Relaxed surfaces of Pt2Te (P63/mmc)

Miller indices refer to the conventional cell with roughly a = 4.0 Å, c = 8.8 Å. A slab's termination, or an adsorbate's site, needn't be the most stable one. Unless it was free, the lattice is the bulk crystal's, which may come from another functional.

A (0001) slab (4 Pt and 2 Te atoms), relaxed in RPBE with the first 3 atoms held:
6
Lattice="3.9824 0 0 -1.9912 3.4489 0 0 0 21.6924" pbc="T T F"
Te 0 0 6.037
Pt 1.991 1.15 7.319
Pt 0 2.299 8.859
Te 0 0 10.391
Pt 0 2.299 11.866
Pt 1.991 1.15 13.136

A (0001) slab with CO added as an adsorbate (1 C, 1 O, 12 Pt and 6 Te atoms), relaxed in RPBE with the first 9 atoms held:
20
Lattice="0 6.8977 0 -5.9736 3.4489 0 0 0 21.6924" pbc="T T F"
Te 0 0 6.037
Te -1.991 3.449 6.037
Te -3.982 6.898 6.037
Pt -1.991 1.15 7.319
Pt -3.982 4.598 7.319
Pt 0 4.598 7.319
Pt -3.982 2.299 8.859
Pt 0 2.299 8.859
Pt -1.991 5.748 8.859
Te -5.951 3.462 10.301
Te -2.054 3.391 10.424
Te -4.063 6.871 10.424
Pt -2.124 5.671 11.81
Pt -0.111 2.269 11.91
Pt -4.063 9.115 11.909
Pt -0.154 4.577 13.131
Pt -2.086 7.924 13.131
Pt -3.947 4.618 13.346
C -4.957 4.036 14.789
O -5.467 3.742 15.789
